Relaxed structures: P63mc PbI2(0001) [4H polytype] on R-3m RbLaSe2(0001)

2 cells of PbI2(0001) on 2 of RbLaSe2(0001), with [11-20] along [11-20]; the film is strained by −2.8% and −2.8% in the plane and +2.8% along its normal. The learned potential PET-MAD placed the film on the substrate, for up to three pairs of terminations. DFT then relaxed up to 6 Å on each side of the interface, with the rest of the substrate held and the rest of the film rigid, and the same atoms of each slab alone.

The interface (16 I, 6 La, 8 Pb, 6 Rb and 12 Se atoms), relaxed in r2SCAN+rVV10:
48
Lattice="-2.2214 3.8476 0 -6.6642 -3.8476 0 0 0 64.8" pbc="T T F"
Rb -4.475 -0.021 6.661
Se -6.664 -1.282 8.702
Se -2.232 -1.287 8.661
La -4.468 -2.577 10.302
La -2.203 1.293 10.262
Se -4.443 0 11.893
Se 0 0 11.893
Rb -6.664 -1.282 14.221
Rb -2.221 -1.282 14.221
Se -4.443 -2.565 16.55
Se -2.221 1.282 16.55
La -4.443 0 18.164
La 0 0 18.164
Se -6.664 -1.282 19.779
Se -2.221 -1.282 19.779
Rb -4.443 -2.565 22.107
Rb -2.221 1.282 22.107
Se -6.645 -3.834 24.428
Se -4.463 -0.009 24.425
La -2.204 -1.27 26.014
La -6.685 -1.292 26.075
Se -2.232 1.279 27.63
Se -4.431 -2.555 27.668
Rb -4.417 0.02 29.652
I -2.096 1.363 32.434
I -4.379 -2.52 32.497
Pb -2.108 -1.208 34.383
Pb -6.583 -1.227 34.488
I -6.582 -3.792 36.402
I -4.33 0.073 36.355
I -4.343 -2.496 39.728
I -2.121 1.352 39.728
Pb -6.565 -3.776 41.68
Pb -4.343 0.072 41.68
I -6.563 -1.211 43.631
I -2.12 -1.211 43.631
I -4.357 -2.49 46.986
I -2.135 1.358 46.986
Pb -6.575 -1.208 48.939
Pb -2.133 -1.208 48.939
I -6.576 -3.771 50.893
I -4.355 0.076 50.893
I -4.356 -2.494 54.251
I -2.134 1.354 54.251
Pb -6.572 -3.771 56.197
Pb -4.35 0.077 56.197
I -6.57 -1.208 58.15
I -2.127 -1.208 58.15

The strained slab of P63mc PbI2(0001) [4H polytype] alone (16 I and 8 Pb atoms), relaxed in r2SCAN+rVV10:
24
Lattice="-2.2214 3.8476 0 -6.6642 -3.8476 0 0 0 40.32" pbc="T T F"
I -4.331 -2.49 7.319
I -2.109 1.359 7.319
Pb -6.551 -1.205 9.275
Pb -2.107 -1.203 9.274
I -6.551 -3.772 11.226
I -4.329 0.078 11.222
I -4.328 -2.483 14.58
I -2.107 1.365 14.58
Pb -6.55 -3.763 16.532
Pb -4.329 0.085 16.532
I -6.548 -1.198 18.483
I -2.106 -1.198 18.483
I -4.342 -2.477 21.838
I -2.121 1.371 21.838
Pb -6.561 -1.195 23.791
Pb -2.118 -1.195 23.791
I -6.562 -3.759 25.745
I -4.34 0.089 25.745
I -4.341 -2.481 29.103
I -2.12 1.367 29.103
Pb -6.557 -3.758 31.049
Pb -4.336 0.089 31.049
I -6.555 -1.195 33.002
I -2.112 -1.195 33.002
